Relaxed structures: P-31m Ta2N(0001) on Im-3m W(110)

3 cells of Ta2N(0001) on 10 of W(110), with [11-20] along [1-13]; the film is strained by −0.3% and −2.3% in the plane and +1.6% along its normal. The learned potential PET-MAD placed the film on the substrate, for up to three pairs of terminations. DFT then relaxed up to 6 Å on each side of the interface, with the rest of the substrate held and the rest of the film rigid, and the same atoms of each slab alone.

The interface (27 N, 54 Ta and 60 W atoms), relaxed in r2SCAN+rVV10:
141
Lattice="0.9119 5.1584 0 -13.6782 0 0 0 0 40.32" pbc="T T F"
W -12.765 1.292 6.746
W -10.03 1.292 6.746
W -7.294 1.292 6.746
W -4.559 1.292 6.746
W -1.823 1.292 6.746
W -10.942 3.872 6.746
W -8.206 3.872 6.746
W -5.47 3.872 6.746
W -2.735 3.872 6.746
W 0.001 3.872 6.746
W -10.941 0.001 8.897
W -8.206 0.001 8.897
W -5.47 0.001 8.897
W -2.734 0.001 8.897
W 0.001 0.001 8.897
W -11.853 2.58 8.897
W -9.118 2.58 8.897
W -6.382 2.58 8.897
W -3.646 2.58 8.897
W -0.911 2.58 8.897
W -12.766 1.29 11.125
W -10.031 1.29 11.125
W -7.295 1.29 11.125
W -4.559 1.29 11.125
W -1.824 1.29 11.125
W -10.943 3.869 11.125
W -8.207 3.869 11.125
W -5.471 3.869 11.125
W -2.736 3.869 11.125
W 0 3.869 11.125
W -8.212 0.001 13.356
W -5.463 0 13.356
W -2.729 0.009 13.363
W 0.001 0.001 13.371
W -11.86 2.577 13.369
W -9.127 2.578 13.356
W -6.383 2.582 13.355
W -3.639 2.584 13.355
W -0.908 2.586 13.369
W -10.037 5.154 13.367
W -12.769 1.29 15.628
W -10.045 1.269 15.597
W -7.297 1.279 15.556
W -4.556 1.314 15.579
W -1.809 1.31 15.61
W -8.213 3.846 15.586
W -10.954 3.853 15.615
W -5.468 3.876 15.562
W -2.719 3.892 15.595
W 0.005 3.88 15.625
W -5.455 0.052 17.785
W -2.729 0.104 17.827
W -9.112 2.485 17.804
W -6.386 2.563 17.831
W -3.632 2.675 17.786
W -10.031 5.067 17.824
W -7.305 5.102 17.77
W -13.674 0.006 17.869
W -11.846 2.53 17.866
W -0.912 2.649 17.875
Ta -9.807 0.828 20.14
Ta -1.997 1.568 20.146
Ta -6.827 0.147 20.199
Ta -12.711 1.22 20.182
Ta -4.906 2.177 20.186
Ta -7.86 3.187 20.17
Ta -10.827 3.659 20.167
Ta -0.012 3.948 20.203
Ta -2.921 4.349 20.166
N -0.663 0.586 21.445
N -9.481 2.459 21.438
N -4.649 4.003 21.375
Ta -5.228 0.587 22.628
Ta -8.162 1.241 22.589
Ta -11.118 1.835 22.624
Ta -0.394 2.346 22.632
Ta -3.316 2.894 22.645
Ta -6.24 3.487 22.646
Ta -9.187 4.142 22.628
Ta -2.308 0.042 22.657
Ta -12.135 4.663 22.669
N -11.408 0.095 23.894
N -3.621 1.197 23.908
N -6.545 1.756 23.886
N -12.438 2.941 23.9
N -1.692 3.478 23.908
N -7.554 4.686 23.878
Ta -12.733 1.229 25.142
Ta -7.869 2.938 25.124
Ta -3.008 4.639 25.145
Ta -6.86 0.064 25.159
Ta -9.791 0.65 25.158
Ta -2.001 1.776 25.171
Ta -4.935 2.35 25.162
Ta -10.807 3.523 25.169
Ta -0.075 4.079 25.165
N -0.655 0.643 26.376
N -9.47 2.362 26.376
N -4.607 4.082 26.376
Ta -2.279 0.074 27.615
Ta -5.22 0.642 27.604
Ta -8.155 1.218 27.604
Ta -11.094 1.793 27.615
Ta -0.357 2.361 27.604
Ta -3.292 2.938 27.604
Ta -6.231 3.513 27.615
Ta -9.171 4.081 27.604
Ta -12.106 4.657 27.604
N -11.392 0.067 28.881
N -3.597 1.229 28.88
N -6.528 1.787 28.881
N -12.412 2.948 28.88
N -1.665 3.506 28.881
N -7.548 4.668 28.88
Ta -6.832 0.071 30.142
Ta -9.772 0.646 30.145
Ta -12.706 1.22 30.127
Ta -1.968 1.79 30.142
Ta -4.908 2.366 30.145
Ta -7.843 2.94 30.127
Ta -10.783 3.51 30.142
Ta -0.045 4.085 30.145
Ta -2.98 4.659 30.127
N -0.646 0.652 31.332
N -9.461 2.371 31.332
N -4.598 4.09 31.332
Ta -2.285 0.075 32.615
Ta -5.191 0.69 32.582
Ta -8.11 1.209 32.589
Ta -11.1 1.794 32.615
Ta -0.328 2.409 32.582
Ta -3.246 2.929 32.589
Ta -6.236 3.514 32.615
Ta -9.143 4.129 32.582
Ta -12.061 4.648 32.589
N -11.36 0.088 33.573
N -3.563 1.235 33.571
N -6.497 1.808 33.573
N -12.377 2.954 33.571
N -1.633 3.527 33.573
N -7.514 4.674 33.571

The strained slab of P-31m Ta2N(0001) alone (27 N and 54 Ta atoms), relaxed in r2SCAN+rVV10:
81
Lattice="0.9119 5.1584 0 -13.6782 0 0 0 0 26.88" pbc="T T F"
Ta -12.729 1.239 6.802
Ta -7.866 2.955 6.814
Ta -2.996 4.682 6.817
Ta -6.977 0.103 6.865
Ta -9.885 0.541 6.881
Ta -2.107 1.84 6.86
Ta -5.013 2.26 6.883
Ta -10.935 3.539 6.863
Ta -0.147 3.995 6.875
N -0.706 0.654 7.988
N -9.525 2.363 7.988
N -4.661 4.085 7.987
Ta -5.251 0.634 9.246
Ta -8.196 1.239 9.236
Ta -0.384 2.362 9.24
Ta -3.333 2.961 9.238
Ta -9.201 4.073 9.244
Ta -12.143 4.683 9.233
Ta -2.299 0.09 9.259
Ta -11.113 1.806 9.266
Ta -6.252 3.524 9.264
N -11.429 0.07 10.499
N -3.631 1.24 10.495
N -6.566 1.789 10.498
N -12.447 2.962 10.494
N -1.7 3.512 10.494
N -7.584 4.677 10.496
Ta -12.744 1.233 11.748
Ta -7.88 2.95 11.748
Ta -3.016 4.671 11.747
Ta -6.874 0.085 11.765
Ta -9.808 0.654 11.763
Ta -2.009 1.808 11.763
Ta -4.945 2.374 11.764
Ta -10.825 3.527 11.765
Ta -0.081 4.095 11.762
N -0.672 0.661 12.977
N -9.487 2.38 12.977
N -4.624 4.1 12.977
Ta -2.296 0.091 14.216
Ta -5.237 0.66 14.204
Ta -8.172 1.236 14.205
Ta -11.111 1.811 14.216
Ta -0.374 2.379 14.204
Ta -3.309 2.955 14.205
Ta -6.248 3.53 14.216
Ta -9.188 4.098 14.204
Ta -12.123 4.675 14.205
N -11.409 0.085 15.481
N -3.614 1.246 15.48
N -6.545 1.804 15.481
N -12.429 2.966 15.48
N -1.682 3.524 15.481
N -7.565 4.685 15.48
Ta -6.849 0.088 16.742
Ta -9.789 0.664 16.746
Ta -12.723 1.238 16.727
Ta -1.985 1.808 16.742
Ta -4.925 2.383 16.746
Ta -7.86 2.958 16.727
Ta -10.8 3.527 16.742
Ta -0.062 4.103 16.746
Ta -2.997 4.677 16.727
N -0.663 0.669 17.933
N -9.478 2.389 17.933
N -4.615 4.108 17.933
Ta -2.302 0.092 19.216
Ta -5.208 0.708 19.182
Ta -8.127 1.227 19.19
Ta -11.117 1.812 19.216
Ta -0.345 2.427 19.182
Ta -3.263 2.946 19.19
Ta -6.253 3.531 19.216
Ta -9.16 4.146 19.182
Ta -12.078 4.666 19.19
N -11.377 0.106 20.174
N -3.58 1.253 20.171
N -6.514 1.825 20.174
N -12.394 2.972 20.171
N -1.65 3.545 20.174
N -7.531 4.691 20.171

The interface (27 N, 54 Ta and 60 W atoms), relaxed in r2SCAN+rVV10:
141
Lattice="0.9119 5.1584 0 -13.6782 0 0 0 0 40.32" pbc="T T F"
W -12.765 1.292 6.662
W -10.03 1.292 6.662
W -7.294 1.292 6.662
W -4.559 1.292 6.662
W -1.823 1.292 6.662
W -10.942 3.872 6.662
W -8.206 3.872 6.662
W -5.47 3.872 6.662
W -2.735 3.872 6.662
W 0.001 3.872 6.662
W -10.941 0.001 8.813
W -8.206 0.001 8.813
W -5.47 0.001 8.813
W -2.734 0.001 8.813
W 0.001 0.001 8.813
W -11.853 2.58 8.813
W -9.118 2.58 8.813
W -6.382 2.58 8.813
W -3.646 2.58 8.813
W -0.911 2.58 8.813
W -12.766 1.29 11.041
W -10.031 1.29 11.041
W -7.295 1.29 11.041
W -4.559 1.29 11.041
W -1.824 1.29 11.041
W -10.943 3.869 11.041
W -8.207 3.869 11.041
W -5.471 3.869 11.041
W -2.736 3.869 11.041
W 0 3.869 11.041
W -10.928 0.008 13.266
W -8.197 0.008 13.292
W 0 0.001 13.26
W -11.848 2.587 13.263
W -9.104 2.589 13.285
W -6.389 2.582 13.294
W -3.665 2.577 13.287
W -0.919 2.568 13.256
W -1.845 5.146 13.272
W -4.568 5.155 13.293
W -1.875 1.246 15.476
W -12.745 1.29 15.453
W -7.299 1.315 15.547
W -10.013 1.352 15.502
W -2.74 3.824 15.505
W -0.016 3.848 15.461
W -10.935 3.902 15.492
W -4.58 1.272 15.561
W -8.215 3.911 15.55
W -5.481 3.863 15.557
W -0.833 2.407 17.544
W -10.98 0.153 17.682
W -4.518 5.077 17.704
W 0.805 5.099 17.66
W -8.249 0.128 17.807
W -11.902 2.623 17.773
W -6.456 2.64 17.837
W -9.148 2.706 17.812
W -1.871 5.049 17.839
W -3.653 2.517 17.856
N -6.608 0.863 19.069
N -1.892 3.041 19.067
N -10.47 3.912 19.081
Ta -12.665 0.379 20.108
Ta -0.048 3.412 20.105
Ta -1.895 1.127 20.157
Ta -4.87 1.447 20.179
Ta -5.9 4.218 20.198
Ta -7.851 1.864 20.345
Ta -8.843 4.633 20.275
Ta -10.825 2.444 20.406
Ta -3.019 3.947 20.415
N 0.297 5.002 21.435
N -9.483 1.293 21.536
N -4.621 3.132 21.53
Ta -8.16 0.224 22.749
Ta -0.32 1.514 22.652
Ta -3.285 2.002 22.709
Ta -6.24 2.549 22.708
Ta -12.079 3.76 22.654
Ta -1.332 4.342 22.672
Ta -11.087 0.805 22.788
Ta -9.178 3.08 22.755
Ta -4.329 4.876 22.756
N -3.582 0.279 23.976
N -6.538 0.849 23.998
N -12.403 2.034 23.971
N -1.65 2.59 23.956
N -7.544 3.686 23.995
N -10.488 4.248 23.998
Ta -12.707 0.272 25.235
Ta -1.962 0.842 25.244
Ta -4.904 1.424 25.245
Ta -7.844 1.991 25.235
Ta -10.777 2.562 25.244
Ta -0.04 3.144 25.245
Ta -2.981 3.711 25.235
Ta -5.914 4.281 25.244
Ta -8.855 4.863 25.245
N -9.462 1.419 26.473
N -4.599 3.138 26.473
N 0.264 4.858 26.473
Ta -8.147 0.274 27.701
Ta -11.087 0.849 27.712
Ta -0.349 1.418 27.701
Ta -3.284 1.994 27.701
Ta -6.223 2.569 27.712
Ta -9.164 3.137 27.701
Ta -12.099 3.713 27.701
Ta -1.36 4.288 27.712
Ta -4.3 4.856 27.701
N -3.592 0.288 28.97
N -6.518 0.843 28.975
N -12.407 2.007 28.97
N -1.655 2.563 28.975
N -7.543 3.727 28.97
N -10.47 4.282 28.975
Ta -12.696 0.281 30.219
Ta -1.96 0.842 30.234
Ta -7.833 2 30.219
Ta -10.775 2.561 30.234
Ta -2.969 3.72 30.219
Ta -5.912 4.281 30.234
Ta -4.9 1.423 30.253
Ta -0.037 3.142 30.253
Ta -8.852 4.862 30.253
N -9.45 1.43 31.428
N -4.586 3.15 31.428
N 0.277 4.869 31.428
Ta -0.307 1.469 32.644
Ta -9.122 3.189 32.644
Ta -4.259 4.908 32.644
Ta -8.097 0.282 32.667
Ta -11.099 0.889 32.706
Ta -3.234 2.001 32.667
Ta -6.236 2.608 32.706
Ta -12.049 3.721 32.667
Ta -1.372 4.328 32.706
N -3.561 0.326 33.65
N -12.376 2.045 33.65
N -7.512 3.764 33.65

The strained slab of P-31m Ta2N(0001) alone (27 N and 54 Ta atoms), relaxed in r2SCAN+rVV10:
81
Lattice="0.9119 5.1584 0 -13.6782 0 0 0 0 28" pbc="T T F"
N -6.582 0.812 6.823
N -1.718 2.531 6.823
N -10.533 4.251 6.823
Ta -12.691 0.25 7.815
Ta -2.038 0.863 7.836
Ta -7.828 1.97 7.816
Ta -10.853 2.582 7.835
Ta -2.965 3.689 7.816
Ta -5.989 4.302 7.835
Ta -4.971 1.368 7.866
Ta -0.108 3.088 7.866
Ta -8.922 4.807 7.866
N -9.498 1.414 9.06
N -4.635 3.134 9.06
N 0.228 4.853 9.06
Ta -8.167 0.274 10.237
Ta -0.375 1.42 10.229
Ta -3.303 1.993 10.237
Ta -9.19 3.139 10.229
Ta -12.118 3.713 10.237
Ta -4.327 4.859 10.229
Ta -11.117 0.837 10.252
Ta -6.253 2.557 10.251
Ta -1.39 4.276 10.251
N -3.618 0.277 11.508
N -6.546 0.835 11.502
N -12.432 1.996 11.508
N -1.683 2.554 11.502
N -7.569 3.716 11.508
N -10.498 4.273 11.502
Ta -12.729 0.27 12.763
Ta -1.984 0.841 12.771
Ta -4.926 1.423 12.772
Ta -7.866 1.99 12.763
Ta -10.799 2.56 12.771
Ta -0.062 3.142 12.772
Ta -3.003 3.709 12.763
Ta -5.936 4.279 12.771
Ta -8.877 4.862 12.772
N -9.484 1.417 14.001
N -4.621 3.137 14.001
N 0.242 4.856 14.001
Ta -8.169 0.273 15.229
Ta -11.109 0.848 15.24
Ta -0.371 1.416 15.229
Ta -3.306 1.992 15.229
Ta -6.245 2.567 15.24
Ta -9.186 3.136 15.229
Ta -12.121 3.712 15.229
Ta -1.382 4.287 15.24
Ta -4.322 4.855 15.229
N -3.614 0.287 16.497
N -6.54 0.842 16.502
N -12.429 2.006 16.497
N -1.677 2.561 16.502
N -7.565 3.725 16.497
N -10.492 4.281 16.502
Ta -12.718 0.279 17.747
Ta -7.855 1.999 17.747
Ta -2.991 3.718 17.747
Ta -1.982 0.84 17.761
Ta -4.922 1.421 17.781
Ta -10.797 2.56 17.761
Ta -0.059 3.141 17.781
Ta -5.934 4.279 17.761
Ta -8.874 4.86 17.781
N -9.472 1.429 18.955
N -4.608 3.148 18.955
N 0.255 4.868 18.955
Ta -8.119 0.281 20.194
Ta -11.121 0.888 20.233
Ta -0.329 1.468 20.172
Ta -3.256 2 20.194
Ta -6.258 2.607 20.233
Ta -9.144 3.187 20.172
Ta -12.071 3.719 20.194
Ta -1.394 4.326 20.233
Ta -4.281 4.907 20.172
N -3.583 0.324 21.177
N -12.398 2.044 21.177
N -7.534 3.763 21.177
